Relaxed surfaces of Cu3TaSe2S2 (Cmm2)

Miller indices refer to the conventional cell with roughly a = 7.8 Å, b = 8.0 Å, c = 5.6 Å. A slab's termination, or an adsorbate's site, needn't be the most stable one. Unless it was free, the lattice is the bulk crystal's, which may come from another functional.

A (110) slab (18 Cu, 12 S, 12 Se and 6 Ta atoms), relaxed in r2SCAN:
48
Lattice="7.8885 0 0 0.0115 7.8885 0 0 0 31.6384" pbc="T T F"
Cu 5.915 1.865 7.754
Se 1.998 0.013 8.794
Se 5.948 3.938 8.815
S 5.939 0.03 8.983
S 2.004 3.941 8.96
Ta 1.997 5.894 10.146
Cu 0.056 0.046 10.253
Ta 5.94 1.959 10.322
Cu 0.125 3.829 10.271
Cu 3.91 3.901 10.257
Cu 3.973 7.867 10.25
S 3.889 5.896 11.496
S 7.851 1.947 11.601
Se 0.041 5.897 11.631
Se 3.968 1.953 11.736
Cu 2.105 5.906 12.978
Cu 6.05 1.966 13.075
Se 2.111 0.103 14.357
Se 6.07 4.042 14.403
S 6.062 0.175 14.546
S 2.122 4.111 14.487
Cu 0.135 0.134 15.826
Cu 4.118 0.07 15.819
Cu 0.213 3.98 15.819
Cu 4.059 4.053 15.812
Ta 2.116 6.02 15.784
Ta 6.059 2.08 15.854
S 4.021 6.014 17.092
S 0.079 2.071 17.151
Se 0.154 6.011 17.235
Se 4.087 2.077 17.281
Cu 2.23 6.028 18.563
Cu 6.173 2.091 18.661
Se 2.234 0.222 19.902
S 2.246 4.227 20.038
Se 6.184 4.155 20.007
S 6.18 0.307 20.142
Ta 2.237 6.138 21.316
Cu 4.209 0.225 21.388
Cu 0.287 0.283 21.381
Cu 0.364 4.067 21.368
Cu 4.147 4.131 21.385
Ta 6.184 2.198 21.492
S 0.249 2.189 22.678
S 4.166 6.136 22.656
Se 4.177 2.189 22.844
Se 0.258 6.133 22.823
Cu 2.331 6.163 23.885

A (110) slab (9 Cu, 6 S, 6 Se and 3 Ta atoms), relaxed in r2SCAN with the first 10 atoms held:
24
Lattice="5.574 0 0 0 5.5821 0 0 0 30.2883" pbc="T T F"
Cu 2.884 0.086 11.679
Se 1.425 1.568 13.029
S 4.162 4.41 13.166
Cu 0.001 0.172 14.469
Ta 2.81 0.172 14.469
Cu 2.884 2.963 14.469
S 4.162 1.515 15.772
Se 1.425 4.358 15.909
Cu 2.884 0.258 17.259
Se 1.425 1.74 18.609
Se 1.428 1.423 7.521
S 4.195 4.23 7.681
Cu 0.014 0.023 8.912
Ta 2.822 0.006 8.88
Cu 2.897 2.797 8.915
S 4.161 1.347 10.225
Se 1.434 4.203 10.356
S 4.173 4.574 18.753
Ta 2.812 0.338 20.02
Cu 0.008 0.34 20.063
Cu 2.886 3.131 20.059
S 4.176 1.698 21.383
Se 1.424 4.521 21.56
Cu 2.873 0.423 22.627

A (001) slab (18 Cu, 12 S, 12 Se and 6 Ta atoms), relaxed in r2SCAN with the first 18 atoms held:
48
Lattice="7.7719 0 0 0 8.0149 0 0 0 31.6219" pbc="T T F"
Cu 0 0 13.024
Cu 3.886 4.007 13.024
Se 2.005 0 14.448
Se 5.767 0 14.448
Se 1.881 4.007 14.448
Se 5.891 4.007 14.448
Ta 0 0 15.833
Ta 3.886 4.007 15.833
Cu 1.943 2.004 15.908
Cu 5.829 2.004 15.908
Cu 1.943 6.011 15.908
Cu 5.829 6.011 15.908
S 0 1.871 17.186
S 3.886 2.136 17.186
S 3.886 5.879 17.186
S 0 6.144 17.186
Cu 0 0 18.598
Cu 3.886 4.007 18.598
Cu 0 0 7.738
Se 2.026 0 8.889
Se 5.746 0 8.889
Se 1.863 4.007 8.884
Se 5.909 4.007 8.884
Ta 3.886 4.007 10.196
Ta 0 0 10.317
Cu 1.905 2.055 10.348
Cu 5.867 2.055 10.348
Cu 1.905 5.96 10.348
Cu 5.867 5.96 10.348
S 0 1.877 11.647
S 3.886 2.145 11.585
S 3.886 5.87 11.585
S 0 6.137 11.647
Se 1.874 4.007 19.978
Se 5.898 4.007 19.978
Se 1.987 0 20.055
Se 5.785 0 20.055
Ta 3.886 4.007 21.339
Ta 0 0 21.493
Cu 1.905 2.042 21.462
Cu 5.867 2.042 21.462
Cu 1.905 5.973 21.462
Cu 5.867 5.973 21.462
S 0 1.918 22.742
S 3.886 2.118 22.74
S 3.886 5.897 22.74
S 0 6.097 22.742
Cu 3.886 4.007 23.894

A (100) slab (9 Cu, 6 S, 6 Se and 3 Ta atoms), relaxed in r2SCAN:
24
Lattice="5.574 0 0 0 8.0149 0 0 0 26.6824" pbc="T T F"
Se 1.388 0.167 7.429
Cu 2.732 2.001 7.863
Ta 2.825 7.973 9.432
Cu 0.016 0.028 9.458
S 4.176 1.896 9.532
S 4.207 6.167 9.457
Se 1.44 3.992 11.333
Cu 2.853 1.951 11.421
Cu 2.955 5.991 11.384
Se 1.444 7.961 11.448
S 4.16 2.107 13.341
Cu 0.015 3.974 13.341
Ta 2.821 3.99 13.341
S 4.19 5.848 13.341
Se 1.444 7.961 15.234
Cu 2.853 1.951 15.261
Se 1.44 3.992 15.349
Cu 2.955 5.991 15.299
Cu 0.016 0.028 17.225
S 4.176 1.896 17.15
S 4.207 6.167 17.226
Ta 2.825 7.973 17.25
Cu 2.732 2.001 18.819
Se 1.388 0.167 19.254

A (010) slab (9 Cu, 6 S, 6 Se and 3 Ta atoms), relaxed in r2SCAN:
24
Lattice="5.574 0 0 0 7.7719 0 0 0 26.9223" pbc="T T F"
S 4.207 7.611 7.574
Cu 3.003 5.794 7.833
Ta 2.807 0.036 9.425
Se 1.399 1.987 9.423
Se 1.407 5.734 9.528
Cu 5.57 7.755 9.459
S 4.142 0.056 11.313
Cu 2.818 1.977 11.428
Cu 2.907 5.882 11.475
S 4.147 3.909 11.592
Se 1.402 1.913 13.461
Ta 2.795 3.909 13.461
Cu 5.56 3.917 13.461
Se 1.421 5.925 13.461
S 4.147 3.909 15.331
Cu 2.907 5.882 15.447
Cu 2.818 1.977 15.494
S 4.142 0.056 15.609
Se 1.407 5.734 17.395
Ta 2.807 0.036 17.497
Se 1.399 1.987 17.5
Cu 5.57 7.755 17.464
Cu 3.003 5.794 19.089
S 4.207 7.611 19.348
